Relaxed structures: P-3m1 CaMg2N2(0001) on I4/mmm Ba2SnO4(001)

5 cells of CaMg2N2(0001) on 3 of Ba2SnO4(001), with [1-100] along [1-10]; the film is strained by −0.2% and −4.0% in the plane and +1.6% along its normal. The learned potential PET-MAD placed the film on the substrate, for up to three pairs of terminations. DFT then relaxed up to 6 Å on each side of the interface, with the rest of the substrate held and the rest of the film rigid, and the same atoms of each slab alone.

The interface (18 Ba, 15 Ca, 30 Mg, 30 N, 36 O and 9 Sn atoms), relaxed in r2SCAN+rVV10:
138
Lattice="4.1438 4.1438 0 -8.2876 4.1438 0 0 0 50.4" pbc="T T F"
O -0.004 0.003 7.003
O -4.148 4.147 7.003
O -0.004 4.147 7.003
Ba -2.071 2.072 7.1
Ba 2.072 2.072 7.1
Ba -2.071 6.216 7.1
O -4.146 2.074 9.045
O -0.002 2.074 9.045
O -6.219 4.144 9.044
Sn -4.147 4.145 9.042
O -2.075 4.144 9.044
Sn -0.004 4.145 9.042
O 2.069 4.144 9.044
Sn 4.14 4.145 9.042
O -4.146 6.217 9.045
Ba -2.076 2.071 10.987
Ba 2.067 2.071 10.987
Ba -2.076 6.215 10.987
O -0.001 0.005 11.111
O -4.145 4.149 11.111
O -0.001 4.149 11.111
O -2.072 2.072 13.607
O 2.072 2.072 13.607
O -2.072 6.216 13.607
Ba 0 0 13.732
Ba -4.144 4.144 13.732
Ba 0 4.144 13.732
O -4.144 2.072 15.678
Sn -2.072 2.072 15.678
O 0 2.072 15.678
Sn 2.072 2.072 15.678
O -6.216 4.144 15.678
O -2.072 4.144 15.678
O 2.072 4.144 15.678
O -4.144 6.216 15.678
Sn -2.072 6.216 15.678
Ba 0 0 17.624
Ba -4.144 4.144 17.624
Ba 0 4.144 17.624
O -2.072 2.072 17.749
O 2.072 2.072 17.749
O -2.072 6.216 17.749
O -4.136 4.148 20.201
O -0.051 0.042 20.282
O 0.045 4.09 20.282
Ba -2.047 2.049 20.375
Ba 2.051 2.094 20.375
Ba -2.071 6.213 20.36
O -4.121 2.073 22.244
O -6.211 4.163 22.244
Sn -4.144 4.141 22.252
O -2.074 4.13 22.264
O -4.154 6.211 22.264
O 0.007 2.07 22.429
Sn -0.003 4.142 22.36
O 2.073 4.147 22.429
Sn -4.142 8.282 22.36
Ba -2.183 2.136 24.23
Ba -6.148 6.101 24.231
Ba -2.081 6.203 24.215
O -4.147 4.138 24.308
O -0.118 4.291 24.425
O -3.994 8.166 24.425
Mg -4.069 4.215 26.381
Mg -0.549 4.8 26.519
Mg -3.485 7.736 26.519
N -2.645 5.64 26.994
Mg -1.576 1.627 27.093
Mg 1.63 2.565 27.093
N -3.5 2.263 27.175
N -6.022 4.785 27.174
N -0.246 3.048 27.579
N 3.051 3.895 27.579
Ca -5.469 2.816 28.612
Ca -2.207 3.715 28.884
Ca -4.569 6.078 28.883
Ca 0.297 1.063 29.127
Ca 1.066 4.438 29.127
N -4.117 4.168 30.503
N -1.679 1.63 30.618
N 1.633 2.462 30.618
N -0.827 4.965 30.582
N -3.32 7.457 30.581
Mg -3.601 2.264 31.125
Mg -6.021 4.684 31.125
Mg -2.716 5.568 31.129
Mg -0.302 3.04 31.174
Mg 3.043 3.839 31.174
Mg -1.67 1.642 32.879
Mg 1.645 2.471 32.879
Mg -4.156 4.128 32.879
Mg -0.841 4.957 32.879
Mg -3.328 7.443 32.879
N -3.584 2.214 33.45
N -0.269 3.043 33.45
N 3.046 3.872 33.45
N -6.07 4.701 33.45
N -2.755 5.529 33.45
Ca 0.275 1.099 35.084
Ca -2.212 3.586 35.084
Ca 1.103 4.415 35.084
Ca -4.698 6.072 35.084
Ca -1.383 6.901 35.084
N -1.669 1.643 36.72
N 1.646 2.471 36.72
N -4.156 4.129 36.72
N -0.841 4.958 36.72
N -3.327 7.444 36.72
Mg -3.583 2.215 37.29
Mg -0.268 3.044 37.29
Mg 3.047 3.873 37.29
Mg -6.069 4.701 37.29
Mg -2.754 5.53 37.29
Mg -1.679 1.63 39.012
Mg 1.636 2.459 39.012
Mg -4.165 4.117 39.012
Mg -0.85 4.946 39.012
Mg -3.336 7.432 39.012
N -3.593 2.203 39.566
N -0.278 3.031 39.566
N 3.037 3.86 39.566
N -6.079 4.689 39.566
N -2.764 5.518 39.566
Ca 0.254 1.072 41.213
Ca -2.233 3.558 41.213
Ca 1.082 4.387 41.213
Ca -4.719 6.045 41.213
Ca -1.404 6.873 41.213
N -1.702 1.604 42.826
N 1.614 2.433 42.826
N -4.188 4.09 42.826
N -0.873 4.919 42.826
N -3.359 7.405 42.826
Mg -3.622 2.17 43.44
Mg -0.307 2.999 43.44
Mg 3.008 3.828 43.44
Mg -6.109 4.657 43.44
Mg -2.794 5.485 43.44

The strained slab of P-3m1 CaMg2N2(0001) alone (15 Ca, 30 Mg and 30 N atoms), relaxed in r2SCAN+rVV10:
75
Lattice="4.1438 4.1438 0 -8.2876 4.1438 0 0 0 30.24" pbc="T T F"
Mg -1.63 1.682 6.766
Mg 1.685 2.511 6.766
Mg -4.116 4.168 6.766
Mg -0.801 4.997 6.766
Mg -3.287 7.483 6.766
N -3.551 2.247 7.388
N -0.236 3.075 7.388
N 3.079 3.904 7.388
N -6.038 4.733 7.388
N -2.723 5.562 7.388
Ca 0.298 1.124 8.989
Ca -5.503 2.782 8.989
Ca -2.188 3.61 8.988
Ca 1.127 4.439 8.989
Ca -4.675 6.097 8.988
N -1.661 1.651 10.617
N 1.654 2.48 10.617
N -4.147 4.137 10.617
N -0.832 4.966 10.617
N -3.318 7.452 10.617
Mg -3.577 2.221 11.188
Mg -0.261 3.05 11.188
Mg 3.054 3.879 11.188
Mg -6.063 4.708 11.188
Mg -2.748 5.537 11.188
Mg -1.67 1.642 12.913
Mg 1.645 2.471 12.913
Mg -4.156 4.128 12.913
Mg -0.841 4.957 12.913
Mg -3.327 7.443 12.913
N -3.584 2.214 13.484
N -0.269 3.043 13.484
N 3.046 3.872 13.484
N -6.07 4.7 13.484
N -2.755 5.529 13.484
Ca 0.275 1.099 15.118
Ca -2.212 3.586 15.118
Ca 1.103 4.414 15.118
Ca -4.698 6.072 15.118
Ca -1.383 6.901 15.118
N -1.669 1.642 16.754
N 1.646 2.471 16.754
N -4.156 4.129 16.754
N -0.84 4.957 16.754
N -3.327 7.444 16.754
Mg -3.583 2.215 17.325
Mg -0.268 3.043 17.325
Mg 3.047 3.872 17.325
Mg -6.069 4.701 17.325
Mg -2.754 5.53 17.325
Mg -1.679 1.63 19.046
Mg 1.636 2.459 19.046
Mg -4.165 4.117 19.046
Mg -0.85 4.945 19.046
Mg -3.336 7.432 19.046
N -3.593 2.203 19.601
N -0.278 3.031 19.601
N 3.037 3.86 19.601
N -6.079 4.689 19.601
N -2.764 5.518 19.601
Ca 0.254 1.072 21.248
Ca -2.233 3.558 21.248
Ca 1.082 4.387 21.248
Ca -4.719 6.045 21.248
Ca -1.404 6.873 21.248
N -1.701 1.604 22.86
N 1.614 2.433 22.86
N -4.188 4.09 22.86
N -0.873 4.919 22.86
N -3.359 7.405 22.86
Mg -3.622 2.17 23.475
Mg -0.307 2.999 23.475
Mg 3.008 3.828 23.475
Mg -6.108 4.657 23.475
Mg -2.793 5.485 23.475
